Relaxed structures: Ca(OH)2 on GaSe

In the stack, the two sheets are strained by up to about 3% to share a cell.

The stack (Ca13Ga24H26O26Se24), relaxed in r2SCAN+rVV10:
113
Lattice="12.9549 0 0 -6.4774 11.2192 0 0 0 25.43" pbc="T T F"
Se 2.158 0 6.996
Se 8.636 0 6.997
Se -1.079 1.869 6.997
Se 5.398 1.869 6.996
Se 2.159 3.741 6.997
Se 8.637 3.74 6.996
Se -1.08 5.61 6.997
Se 5.397 5.61 6.997
Se -4.318 7.479 6.997
Se 2.159 7.479 6.997
Se -1.079 9.35 6.997
Se 5.398 9.35 6.997
Ga 0 0 8.168
Ga 6.477 0 8.168
Ga 3.238 1.87 8.166
Ga 9.716 1.87 8.166
Ga 0 3.739 8.166
Ga 6.478 3.74 8.166
Ga -3.239 5.609 8.168
Ga 3.239 5.609 8.167
Ga 0 7.48 8.166
Ga 6.478 7.48 8.166
Ga -3.239 9.35 8.166
Ga 3.239 9.349 8.166
Ga 0.001 0 10.602
Ga 3.235 1.869 10.597
Ga 9.72 1.87 10.595
Ga 0 3.742 10.598
Ga 6.474 3.74 10.593
Ga -3.236 5.615 10.599
Ga 3.234 5.609 10.6
Ga 0.002 7.479 10.598
Ga 6.476 7.481 10.598
Ga -3.238 9.349 10.598
Ga 3.24 9.346 10.597
Ga 0.002 11.214 10.598
Se 8.634 3.743 11.747
Se 8.643 0.001 11.758
Se -1.079 1.874 11.769
Se 5.398 1.866 11.751
Se 2.157 3.736 11.772
Se -1.08 5.613 11.773
Se 5.395 5.607 11.761
Se 2.159 7.48 11.776
Se 8.633 7.482 11.77
Se -1.077 9.348 11.771
Se 5.398 9.349 11.775
Se -4.317 11.218 11.774
H 11.273 0.749 14.226
H 1.805 1.607 14.222
H 5.293 2.468 14.235
H 8.78 3.337 14.237
H -0.688 4.2 14.224
H 2.8 5.058 14.224
H 6.285 5.922 14.23
H -3.18 6.789 14.225
H 0.312 7.65 14.222
H 3.798 8.512 14.222
H 7.285 9.376 14.221
H -2.179 10.237 14.224
H 1.311 11.102 14.231
O 11.269 0.738 15.188
O 1.804 1.611 15.185
O 5.291 2.478 15.198
O 8.783 3.329 15.2
O -0.685 4.192 15.187
O 2.804 5.067 15.187
O 6.297 5.927 15.193
O -3.172 6.783 15.188
O 0.309 7.649 15.185
O 3.798 8.513 15.185
O 7.288 9.377 15.184
O -2.186 10.242 15.187
O 1.298 11.099 15.194
Ca 0.309 0.17 16.326
Ca 3.799 1.035 16.326
Ca 7.286 1.897 16.327
Ca 10.773 2.758 16.326
Ca 1.308 3.622 16.325
Ca 4.797 4.486 16.326
Ca 8.283 5.347 16.327
Ca -1.185 6.21 16.325
Ca 2.303 7.074 16.325
Ca 5.791 7.937 16.326
Ca -3.677 8.8 16.325
Ca -0.189 9.664 16.325
Ca 3.298 10.526 16.326
O 5.79 0.457 17.464
O 9.28 1.32 17.464
O -0.188 2.184 17.463
O 3.298 3.047 17.464
O 6.788 3.91 17.464
O -2.678 4.773 17.463
O 0.808 5.636 17.463
O 4.296 6.5 17.464
O 7.784 7.363 17.464
O -1.683 8.224 17.462
O 1.804 9.087 17.463
O 5.294 9.951 17.463
O -4.175 10.814 17.463
H 5.791 0.458 18.427
H 9.279 1.32 18.427
H -0.188 2.184 18.426
H 3.299 3.047 18.427
H 6.787 3.91 18.427
H -2.679 4.773 18.426
H 0.808 5.636 18.426
H 4.296 6.499 18.426
H 7.784 7.362 18.427
H -1.683 8.225 18.425
H 1.805 9.088 18.426
H 5.293 9.951 18.426
H -4.174 10.814 18.426
